Relaxed structures: Nb3Au on amorphous HfO2

The learned potential PET-MAD made the oxide and the electrode by melting and quenching. DFT then relaxed the atoms toward forces of 0.1 eV/Å.

A periodic stack of oxide and electrode (Au17Hf42Nb51O84), relaxed in r2SCAN:
194
Lattice="10.5 0 0 0 10.5 0 0 0 26.6378" pbc="T T T"
Hf 6.071 4.071 0.137
Hf 0.812 1.417 0.254
Hf 0.279 8.875 0.267
Hf 2.378 4.519 0.54
Hf 7.895 1.262 0.615
O 7.928 5.278 0.634
O 0.316 4.911 0.812
O 9.572 2.448 0.951
O 1.834 10.323 1.074
O 9.558 10.39 1.141
O 6.231 2.321 1.237
O 1.81 7.918 1.372
O 1.643 2.704 1.747
O 4.26 9.605 1.834
O 7.05 10.317 1.819
O 7.319 7.527 1.938
O 9.943 7.886 1.858
O 2.633 5.506 2.1
O 5.807 4.75 2.153
Hf 0.899 6.475 2.516
Hf 10.036 3.617 2.569
Hf 8.529 9.109 2.617
Hf 7.532 5.669 2.847
Hf 2.516 9.274 2.823
O 4.168 1.446 3.027
O 9.595 5.586 3.001
O 8.012 3.589 3.065
Hf 5.553 3.014 3.193
Hf 5.558 10.288 3.296
O 1.676 0.369 3.72
Hf 2.44 2.406 3.675
O 9.782 2.019 3.844
O 1.075 4.106 3.884
O 6.576 1.385 4.027
O 1.526 7.766 3.983
O 3.879 3.722 4.154
O 7.109 9.235 4.182
O 9.781 9.396 4.335
O 4.078 9.199 4.37
O 7.505 6.253 4.716
Hf 8.028 2.578 4.932
O 6.316 3.756 4.947
Hf 0.155 0.648 5.119
O 1.532 2.165 5.584
O 9.203 3.966 5.82
O 4.656 6.407 5.792
Hf 0.548 8.073 5.768
O 8.683 0.878 5.899
O 0.158 6.102 5.922
Hf 0.834 4.214 5.975
Hf 4.667 4.43 6.05
Hf 7.89 9.502 6.061
Hf 4.227 8.214 6.174
Hf 8.538 5.862 6.306
O 8.986 7.894 6.353
O 2.69 4.432 6.522
O 4.348 2.353 6.598
O 0.683 9.958 6.607
O 5.993 9.148 6.656
O 2.32 8.131 6.751
Nb 2.565 2.397 7.69
Au 6.851 4.542 8.086
Nb 5.569 2.099 8.159
Nb 1.99 9.624 8.474
Nb 5.907 9.926 8.608
Au 9.326 9.743 8.722
Au 0.469 4.089 8.813
Au 9.281 6.485 9.171
Au 3.854 4.271 9.337
Nb 0.618 1.278 9.426
Au 2.632 6.81 9.637
Nb 3.847 1.258 9.794
Au 7.736 1.146 10.009
Nb 6.266 6.079 10.189
Nb 7.447 8.648 10.289
Nb 4.258 8.791 10.422
Nb 8.695 3.94 10.581
Nb 0.458 8.636 10.656
Nb 5.976 3.236 10.786
Nb 1.915 3.315 11.195
Nb 0.78 5.638 11.29
Nb 2.329 0.215 11.5
Nb 10.062 1.289 11.742
Nb 5.709 0.145 11.814
Nb 8.637 6.553 11.793
Nb 4.025 5.369 11.979
Nb 5.937 7.659 12.508
Nb 2.761 7.776 12.544
Nb 8.555 9.316 12.691
Nb 7.611 1.927 12.829
Nb 4.192 2.471 12.844
Nb 6.707 4.722 12.878
Nb 9.771 4.099 13.336
Au 0.799 9.774 13.542
Nb 0.131 7.115 13.553
Au 1.48 2.042 13.693
Nb 3.774 9.95 13.926
Nb 2.254 4.878 14.01
Nb 9.251 1.122 14.604
Nb 6.822 9.351 14.578
Nb 7.801 6.527 14.723
Nb 4.616 6.864 14.775
Nb 5.886 1.39 14.891
Nb 4.944 4.09 14.981
Nb 8.196 3.699 15.422
Nb 2.192 7.954 15.459
Nb 9.695 8.682 15.673
Nb 3.295 2.076 15.9
Nb 0.668 3.438 15.915
Nb 0.929 0.301 16.129
Nb 10.221 5.968 16.089
Nb 4.974 9.308 16.426
Nb 2.768 5.332 16.729
Nb 7.849 0.062 17.025
Au 6.077 5.519 17.014
Nb 6.722 2.814 17.359
Au 7.472 7.824 17.357
Au 9.651 2.012 17.609
Nb 4.143 7.365 17.857
Au 2.667 9.9 17.922
Au 1.072 7.531 18.025
Au 5.037 0.861 18.133
Nb 1.927 2.144 18.291
Au 4.272 3.665 18.253
Nb 8.455 4.756 18.431
Au 0.861 4.621 18.518
Nb 9.62 9.448 18.633
Nb 7.68 1.453 19.494
O 4.749 7.608 19.815
O 7.291 5.669 20.023
O 9.977 5.368 20.145
Hf 6.86 7.653 20.062
O 8.362 3.278 20.217
O 2.301 1.835 20.365
Hf 6.115 4.033 20.412
O 8.909 8.18 20.449
Hf 1.785 10.339 20.549
O 10.275 10.369 20.518
O 6.147 2.038 20.747
O 6.816 9.747 20.879
O 3.793 9.918 20.916
Hf 0.212 7.083 20.985
O 1.956 8.298 21.094
O 4.442 4.426 21.407
Hf 2.703 3.457 21.524
Hf 5.216 0.553 21.711
Hf 9.256 4.288 21.733
Hf 3.978 8.046 21.673
Hf 8.688 9.915 21.779
O 1.678 5.61 21.865
O 5.932 6.963 21.917
O 0.498 3.151 21.954
O 7.195 4.113 22.41
O 9.306 6.23 22.391
O 3.988 1.952 22.612
O 10.463 8.517 22.723
O 1.515 0.45 22.771
O 9.17 1.076 22.995
O 6.636 0.764 23.117
O 4.894 9.336 23.068
Hf 6.182 5.676 23.413
O 8.029 8.868 23.425
O 2.794 7.631 23.492
Hf 0.339 1.992 23.564
O 2.441 3.629 23.701
O 9.216 3.45 23.815
Hf 2.033 5.638 23.832
O 4.275 5.742 23.907
Hf 1.5 9.271 23.922
Hf 7.522 2.336 24.017
Hf 9.342 7.367 24.127
O 6.17 7.46 24.535
Hf 6.391 9.635 24.452
Hf 4.001 2.482 24.629
O 5.802 3.513 24.561
O 0.146 5.559 24.603
O 7.97 5.809 24.819
O 0.55 7.943 25.146
O 4.987 0.785 25.195
O 0.473 0.04 25.341
Hf 4.177 7.304 25.314
O 7.655 0.6 25.433
O 0.471 2.884 25.49
O 2.922 9.054 25.505
Hf 9.475 4.403 25.802
O 2.677 1.495 25.907
O 7.806 3.075 25.939
O 2.623 6.011 25.851
O 8.72 8.193 26.014
O 5.425 8.902 26.215
O 4.074 3.597 26.506
O 5.38 6.029 26.47
Hf 7.149 7.079 26.528
Hf 3.837 10.365 26.602

A periodic stack of oxide and electrode (Au17Hf42Nb51O84), relaxed in r2SCAN:
194
Lattice="10.5 0 0 0 10.5 0 0 0 26.5336" pbc="T T T"
O 6.585 1.129 0.027
Hf 2.478 7.457 0.139
O 9.391 0.33 0.182
Hf 2.478 1.884 0.232
O 8.212 3.498 0.494
Hf 6.174 3.018 0.637
Hf 5.704 7.061 0.588
Hf 5.118 10.387 0.633
O 3.931 6.165 0.905
O 9.475 5.626 1.042
O 0.992 8.459 1.023
O 3.932 8.662 1.04
O 6.621 8.893 1.043
O 1.5 5.803 1.07
O 4.326 1.839 1.328
O 9.116 8.338 1.433
Hf 10.197 3.736 1.525
O 1.67 0.586 1.589
Hf 10.261 10.073 1.819
O 1.666 3.108 1.891
O 6.945 6.331 1.986
Hf 3.106 4.655 2.088
O 5.126 4.143 2.162
Hf 0.049 6.933 2.187
O 9.933 1.985 2.572
O 6.756 2.401 2.566
O 5.146 10.431 2.662
O 8.382 10.256 2.816
Hf 7.511 8.279 2.933
O 0.185 4.939 3.217
Hf 3.662 9.046 3.172
O 1.952 7.746 3.275
O 5.266 7.905 3.438
Hf 1.575 1.647 3.468
Hf 4.949 1.89 3.499
Hf 6.721 4.724 3.515
Hf 8.209 1.523 3.73
O 3.193 2.98 3.79
O 3.09 5.507 3.843
O 9.22 7.366 3.766
O 0.505 10.325 3.83
O 3.232 0.486 4.089
O 8.409 3.702 4.131
O 6.979 6.304 4.643
O 5.456 3.809 4.725
O 6.392 1.085 4.835
O 7.247 8.851 4.879
Hf 10.231 4.207 5.036
O 0.719 2.452 5.124
Hf 2.248 6.969 5.141
O 3.528 8.641 5.223
O 8.957 0.799 5.442
Hf 3.63 4.181 5.552
Hf 5.513 7.612 5.577
O 0.536 7.947 5.731
O 1.556 5.077 5.804
Hf 8.6 7.285 5.841
Hf 0.049 9.908 5.794
O 4.128 6.175 5.977
Hf 3.751 0.156 6.193
O 3.883 2.194 6.292
O 9.518 5.561 6.322
Hf 7.327 10.437 6.378
O 1.743 0.14 6.573
O 5.458 9.512 6.648
O 8.903 9.112 6.737
O 6.921 7.19 6.948
Nb 0.874 2.069 7.447
Nb 0.579 5.176 7.82
Au 7.169 1.722 8.491
Nb 4.246 2.045 8.49
Au 3.351 4.755 8.536
Au 2.817 7.629 8.627
Nb 4.82 9.934 8.787
Nb 2.135 10.45 8.771
Au 6.26 4.322 8.936
Au 6.019 7.16 9.012
Nb 9.236 3.543 9.149
Au 0.017 8.551 9.228
Au 8.854 6.219 9.485
Nb 10.079 1.036 9.556
Au 7.906 9.71 9.557
Nb 1.633 3.1 9.675
Nb 1.142 6.185 10.347
Nb 5.847 0.78 10.907
Nb 4.283 6.046 10.888
Nb 4.857 3.235 11.075
Nb 3.615 8.788 11.137
Nb 2.925 0.927 11.255
Au 7.93 2.667 11.364
Nb 6.426 8.409 11.414
Nb 6.863 5.559 11.5
Nb 0.839 9.551 11.716
Nb 9.295 7.752 11.871
Nb 2.259 4.035 12.02
Nb 0.236 2.182 12.065
Nb 9.67 5.025 12.156
Nb 8.665 0.043 12.576
Nb 1.72 6.853 12.763
Nb 5.366 10.215 13.318
Nb 4.705 7.337 13.39
Au 6.086 2.334 13.549
Nb 4.223 4.68 13.691
Nb 2.691 9.607 13.847
Nb 3.154 2.106 13.852
Nb 8.775 2.972 14.043
Au 7.229 5.272 14.071
Nb 7.483 8.16 14.091
Nb 0.291 0.884 14.48
Nb 0.943 3.89 14.529
Nb 10.316 8.733 14.589
Nb 9.795 6.16 14.868
Nb 7.901 0.418 15.203
Nb 2.543 6.8 15.281
Nb 4.534 1.095 15.914
Nb 5.027 8.953 15.86
Nb 5.582 6.321 15.964
Nb 6.169 3.5 16.067
Nb 3.348 4.19 16.217
Au 2.132 9.387 16.464
Nb 9.439 2.637 16.6
Nb 1.727 1.75 16.74
Nb 8.034 8.288 16.653
Nb 10.063 0.001 17.17
Au 0.785 4.633 17.245
Au 8.161 5.321 17.197
Nb 0.293 7.35 17.262
Au 6.867 0.29 17.627
Nb 3.312 7.092 17.858
Nb 5.386 5.091 18.234
Au 4.106 2.608 18.379
Nb 4.038 10.337 18.397
Nb 5.728 8.178 18.53
O 1.703 7.35 19.244
Au 9.358 8.598 19.216
Nb 1.568 9.414 19.174
Hf 1.192 2.335 19.846
Hf 7.925 6.252 19.928
O 2.432 0.406 20.06
O 6.326 4.936 20.053
O 1.574 4.324 20.33
O 6.763 7.929 20.311
O 5.08 10.163 20.373
O 9.991 1.934 20.672
Hf 0.789 6.225 20.701
O 9.492 5.243 20.767
Hf 4.043 1.274 21.159
O 8.52 9.985 21.469
O 2.26 2.214 21.638
O 4.615 3.188 21.555
Hf 6.492 9.415 21.651
O 2.577 6.253 21.847
Hf 6.213 4.347 21.922
O 7.866 3.305 21.955
Hf 2.781 4.165 22.047
O 7.46 6.065 22.021
Hf 8.78 1.436 22.144
O 10.372 7.203 22.275
O 6.573 0.926 22.396
O 2.288 9.018 22.599
O 5.13 8.113 22.678
Hf 9.183 4.764 22.832
O 0.787 4.596 22.866
Hf 9.623 8.897 22.941
O 4.175 0.628 23.126
O 4.811 5.346 23.114
O 10.374 0.351 23.21
O 7.627 8.478 23.24
Hf 3.306 7.467 23.3
O 9.524 2.829 23.69
Hf 6.496 6.931 23.767
O 2.865 3.667 23.993
O 7.419 5.007 24.11
Hf 2.559 10.379 24.061
Hf 5.918 1 24.396
O 8.052 0.623 24.472
O 9.825 5.378 24.81
Hf 1.189 4.546 24.863
O 2.423 6.139 24.916
O 9.619 8.78 24.9
Hf 9.918 1.383 25.006
O 5.483 2.932 25.037
O 2.795 8.665 25.026
Hf 4.374 4.73 25.113
O 4.881 6.855 25.099
O 5.987 9.632 25.218
O 1.388 0.97 25.256
O 3.837 0.644 25.683
O 7.402 7.23 25.71
Hf 8.02 9.391 25.902
Hf 8.195 5.331 26.035
O 0.399 3.076 26.177
O 3.094 3.841 26.45
O 6.08 4.989 26.385

A periodic stack of oxide and electrode (Au17Hf42Nb51O84), relaxed in r2SCAN:
194
Lattice="10.5 0 0 0 10.5 0 0 0 26.233" pbc="T T T"
Hf 0.93 4.305 0.034
O 5.4 3.981 0.148
O 0.672 9.287 0.055
O 4.749 9.613 0.073
O 6.824 5.943 0.417
Hf 1.062 0.713 0.476
O 9.292 7.588 0.513
O 7.329 9.409 0.538
O 9.348 0.7 0.64
Hf 4.665 5.925 0.592
O 3.084 7.574 0.66
Hf 7.747 4.182 0.961
Hf 0.935 7.544 1.071
O 5.356 1.589 1.22
Hf 3.74 3.075 1.15
Hf 7.479 7.629 1.322
O 1.802 3.675 1.846
O 9.648 3.642 1.878
O 2.317 10.049 1.852
Hf 4.038 9.085 1.98
O 5.458 7.488 2.066
O 4.286 4.903 2.276
O 0.672 1.231 2.417
O 7.375 2.841 2.469
O 0.443 6.105 2.466
Hf 9.137 1.501 2.578
O 0.146 8.608 2.641
O 7.299 5.478 2.856
O 7.519 0.384 3.097
O 3.9 2.504 3.133
Hf 5.842 1.669 3.206
O 8.034 7.969 3.226
O 4.866 10.366 3.222
Hf 0.502 4.183 3.426
Hf 1.165 10.05 3.618
O 3.342 8.444 3.874
Hf 6.211 6.952 4.067
Hf 9.875 7.307 4.073
O 9.784 0.132 4.18
Hf 3.863 4.3 4.165
O 9.234 2.792 4.26
Hf 7.812 4.274 4.424
O 2.118 5.303 4.41
O 5.885 3.438 4.544
O 9.644 5.332 4.539
O 4.528 6.147 4.788
O 2.558 0.339 4.893
Hf 7.905 9.95 4.913
O 0.99 8.112 4.976
O 6.138 8.723 4.99
O 1.058 2.931 5.085
O 6.113 0.855 5.216
Hf 4.429 9.913 5.235
Hf 2.68 7.086 5.339
O 7.181 5.923 5.482
O 8.773 8.216 5.635
O 3.815 3.309 5.981
Hf 2.352 1.856 6.228
Hf 9.73 2.258 6.199
O 8.526 0.594 6.44
O 7.708 3.238 6.406
Hf 5.64 2.456 6.453
O 3.737 8.49 6.552
O 4.2 0.914 6.757
O 0.623 0.988 6.841
Nb 7.705 7.142 7.13
Au 4.881 5.676 7.627
Au 1.811 5.747 7.941
Au 10.222 8.648 8.198
Nb 2.468 8.408 8.303
Nb 9.524 5.97 8.445
Nb 8.513 0.458 8.495
Nb 7.918 3.382 8.517
Nb 5.261 8.358 8.589
Au 0.112 3.512 8.742
Nb 3.677 0.593 8.791
Nb 1.121 0.785 8.839
Au 5.25 3.234 9.222
Nb 6.284 0.649 9.382
Nb 2.594 3.327 9.675
Nb 6.58 5.702 9.771
Nb 7.906 8.145 9.79
Nb 3.686 6.297 10.044
Nb 0.678 7.215 10.644
Nb 10.282 9.952 10.684
Nb 2.855 9.244 10.763
Nb 9.053 5.274 10.984
Nb 9.714 2.252 11.14
Nb 7.115 3.036 11.417
Nb 5.567 8.623 11.39
Nb 4.73 1.258 11.461
Nb 1.4 4.507 11.623
Au 7.628 0.169 11.663
Nb 1.863 1.494 11.813
Nb 4.25 4.088 11.945
Nb 6.428 6.182 12.297
Nb 8.765 8.181 12.448
Nb 3.233 6.995 12.555
Nb 0.902 9.135 12.851
Nb 0.264 6.32 13.32
Nb 3.741 10.006 13.328
Nb 8.752 4.15 13.422
Nb 9.261 0.905 13.761
Nb 6.275 1.625 13.832
Nb 0.726 3.134 14.103
Nb 6.715 9.296 14.06
Nb 3.606 2.476 14.211
Au 5.848 4.381 14.388
Nb 2.681 5.195 14.64
Au 7.878 6.698 14.735
Nb 4.985 7.161 14.71
Nb 1.592 0.35 14.832
Nb 2.135 7.932 14.992
Nb 9.81 8.798 15.242
Nb 10.141 5.454 15.701
Nb 8.245 2.945 15.752
Nb 4.673 10.259 15.859
Nb 7.551 0.365 16.151
Nb 10.426 1.615 16.492
Au 5.491 2.553 16.517
Au 2.853 1.791 16.877
Nb 6.317 7.856 16.877
Au 1.585 4.161 17.035
Nb 6.72 5.181 17.019
Nb 4.273 5.132 17.236
Au 3.728 7.915 17.274
Nb 1.725 9.712 17.421
Nb 0.946 7.214 17.549
Au 8.735 6.903 17.65
Au 9.399 9.62 17.77
Au 9.372 4.167 18.045
Au 5.802 10.281 18.301
Au 8.263 1.645 18.486
O 1.602 0.164 19.288
O 3.745 5.17 19.401
O 0.869 6.793 19.618
Hf 1.81 4.928 19.699
O 4.182 1.92 19.878
O 9.321 8.668 20.029
Hf 0.911 8.899 20.183
O 1.468 3.058 20.406
Hf 5.433 5.746 20.356
O 6.359 3.876 20.578
Hf 2.527 1.337 20.695
O 5.223 7.735 20.687
O 8.008 1.617 20.786
O 9.771 4.639 20.849
Hf 5.9 1.861 20.997
O 6.257 10.311 20.982
Hf 9.397 6.769 21.098
Hf 8.417 10.046 21.167
O 7.367 6.066 21.309
O 2.54 9.556 21.41
Hf 4.606 9.336 21.572
O 10.394 10.266 21.733
O 2.051 5.181 21.79
Hf 7.944 4.101 21.944
O 0.482 7.771 21.871
O 4.202 0.974 22.186
O 7.911 8.373 22.173
Hf 0.68 3.687 22.319
O 4.738 5.8 22.288
O 1.774 1.956 22.641
O 6.666 2.588 22.771
O 9.379 5.8 22.93
O 9.389 2.983 23.082
Hf 6.532 7.055 23.092
Hf 0.937 9.256 23.251
O 5.14 8.679 23.368
Hf 3.067 5.518 23.55
O 7.001 4.992 23.671
O 3.983 3.582 23.806
O 2.369 7.487 23.811
Hf 3.266 1.582 23.982
O 1.359 4.358 24.111
O 10.055 8.219 24.22
O 2.667 10.095 24.25
Hf 5.884 3.451 24.406
O 10.425 0.289 24.458
O 7.854 0.291 24.614
O 5.183 1.436 24.655
O 7.611 7.542 24.713
Hf 9.175 1.916 24.763
Hf 9.285 6.374 24.8
O 4.676 6.564 24.833
Hf 3.751 8.444 24.895
Hf 9.12 9.433 25.55
O 0.32 2.458 25.777
O 7.442 2.587 25.765
O 9.194 4.59 25.786
O 0.665 6.258 25.802
Hf 6.277 0.533 26.014
O 2.773 1.778 26.071
O 3.003 4.783 26.141

A periodic stack of oxide and electrode (Au17Hf42Nb51O84), relaxed in r2SCAN:
194
Lattice="10.5 0 0 0 10.5 0 0 0 26.1058" pbc="T T T"
Hf 0.832 1.355 0.119
Hf 8.294 4.161 0.324
Hf 3.392 9.151 0.273
Hf 8.351 9.42 0.263
Hf 5.677 6.727 0.545
O 9.942 8 0.66
O 4.639 2.949 0.869
O 2.001 0.035 0.998
O 1.591 5.142 1.011
O 6.896 8.354 1.188
O 7.089 0.495 1.281
O 2.024 7.847 1.323
O 4.529 0.124 1.359
O 4.152 5.474 1.405
O 7.088 5.564 1.369
O 10.325 2.056 1.848
O 4.493 7.978 1.76
O 7.559 3.068 1.858
O 9.578 4.653 1.905
O 2.344 2.469 2.118
O 9.08 9.869 2.238
Hf 0.809 3.801 2.543
Hf 5.978 9.579 2.612
Hf 8.491 1.433 2.717
Hf 4.163 3.564 2.7
Hf 3.012 6.689 2.695
Hf 10.294 8.27 2.749
Hf 2.854 0.512 2.922
Hf 7.779 4.89 3.207
O 2.582 4.751 3.356
O 8.906 6.781 3.351
O 1.294 9.619 3.355
O 5.659 4.529 3.593
O 1.204 6.844 3.727
O 4.433 1.953 3.811
O 4.193 9.694 3.755
O 6.866 0.692 3.865
O 8.536 3.202 4.138
O 6.584 8.633 4.279
O 3.993 6.82 4.458
O 9.46 0.819 4.579
O 2.133 1.078 4.686
O 0.747 3.517 4.712
O 9.712 8.79 4.811
O 7.245 5.711 5.057
Hf 1.514 5.449 5.246
Hf 0.872 10.053 5.322
Hf 5.693 1.757 5.442
Hf 8.748 6.966 5.377
Hf 7.856 10.037 5.434
Hf 5.239 5.268 5.532
Hf 4.584 8.594 5.514
O 3.291 4.243 5.727
Hf 9.497 2.527 5.783
O 10.119 5.649 5.753
O 2.56 9.048 5.975
O 5.761 10.266 6.107
Hf 2.459 2.45 6.195
O 5.919 3.555 6.206
O 7.67 1.511 6.315
O 0.554 1.303 6.449
O 7.81 8.331 6.56
O 4.127 1.564 6.749
O 5.319 6.972 6.653
Au 1.692 6.241 7.911
Nb 2.565 8.968 8.102
Nb 4.877 10.363 8.093
Nb 0.125 0.496 8.312
Nb 8.011 1.162 8.399
Nb 7.948 9.046 8.42
Au 1.304 3.353 8.52
Au 9.1 3.597 8.55
Au 6.354 4.101 8.574
Au 8.458 6.301 8.588
Nb 5.212 7.56 8.596
Au 3.704 4.757 9.036
Au 10.475 8.106 9.043
Nb 2.714 1.177 9.543
Nb 0.178 5.325 10.33
Nb 6.219 10.438 10.509
Au 5.067 2.538 10.562
Nb 2.489 6.811 10.675
Nb 4.02 8.88 10.686
Nb 7.744 4.963 10.806
Nb 7.202 7.766 10.814
Nb 1.329 9.553 10.849
Nb 9.146 10.123 10.848
Nb 0.306 1.855 11.004
Nb 5.232 5.59 11.118
Au 8.001 2.176 11.301
Nb 2.188 3.753 11.32
Nb 3.199 0.783 12.032
Nb 10.091 7.401 12.037
Nb 9.71 4.326 12.781
Nb 5.433 8.793 13.066
Au 5.982 1.101 13.189
Nb 1.596 5.569 13.232
Nb 7.429 6.512 13.242
Au 4.082 3.254 13.298
Au 6.826 3.824 13.308
Nb 8.043 9.519 13.316
Nb 2.459 8.354 13.386
Au 4.195 6.089 13.502
Nb 0.298 10.235 13.467
Nb 1.33 2.506 13.674
Nb 8.935 1.818 14.148
Nb 3.415 0.367 14.547
Nb 10.083 7.225 14.602
Nb 7.376 7.665 15.511
Nb 4.661 7.874 15.524
Nb 0.247 4.475 15.634
Nb 5.77 2.542 15.726
Nb 2.93 3.923 15.713
Nb 8.252 4.528 15.666
Nb 5.495 5.091 15.734
Nb 6.213 10.431 15.68
Nb 1.49 9.322 16.012
Nb 0.516 1.55 16.088
Nb 2.248 6.813 16.141
Au 9.195 9.736 16.151
Nb 3.16 1.219 16.961
Au 8.293 1.804 16.999
Nb 10.12 6.944 17.343
Nb 3.818 9.12 17.813
Au 7.296 6.188 17.85
Nb 6.793 8.902 17.889
Au 1.648 4.881 18.038
Nb 5.668 0.958 18.193
Nb 4.138 3.461 18.169
Nb 4.548 6.506 18.205
Nb 9.334 4.354 18.342
Nb 6.671 3.601 18.451
Hf 0.93 9.561 18.91
O 0.137 7.707 19.254
O 1.229 1.04 19.493
O 2.925 9.391 19.765
O 3.098 3.113 19.951
O 6.989 8.683 20.035
O 5.12 0.345 20.124
O 9.983 3.154 20.154
O 4.971 6.821 20.234
Hf 3.143 1.09 20.278
O 8.946 5.554 20.26
O 9.889 9.982 20.294
O 6.875 3.715 20.474
Hf 7.033 6.622 20.714
Hf 4.928 8.808 20.774
O 8.224 1.271 20.856
Hf 10.361 1.353 21.036
O 1.88 5.898 21.048
Hf 0.106 6.727 21.006
Hf 6.274 1.796 21.15
Hf 3.162 4.499 21.371
Hf 8.667 3.894 21.514
Hf 8.286 9.658 21.484
O 8.708 7.622 21.832
O 1.843 0.697 21.97
O 4.263 1.878 21.969
O 6.468 10.42 22.214
O 6.112 7.88 22.318
O 0.742 8.152 22.284
O 4.796 4.808 22.352
O 7.377 5.433 22.443
O 10.009 5.279 22.589
O 3.865 9.222 22.564
O 2.069 3.456 22.725
O 9.896 2.645 22.773
O 9.31 0.118 22.92
O 7.218 2.755 22.863
Hf 1.945 9.36 23.155
Hf 3.039 1.791 23.623
Hf 8.53 6.582 23.735
Hf 6.014 4.285 23.791
Hf 5.814 9.252 23.82
Hf 0.545 4.168 23.995
Hf 8.574 1.585 24.161
O 1.635 0.469 24.456
O 4.465 3.011 24.479
O 2.049 5.457 24.637
O 7.772 8.233 24.602
O 4.358 0.306 24.801
O 7.032 0.165 24.863
O 7.446 5.347 24.915
O 2.069 8.323 24.929
O 9.973 5.839 25.03
O 4.93 5.475 25.138
O 1.936 2.857 25.274
O 9.754 3.097 25.261
O 4.918 8.212 25.326
O 7.098 2.756 25.385
O 9.57 0.495 25.682
Hf 3.397 4.371 25.821
Hf 1.027 6.798 25.949
Hf 5.653 1.383 26.081
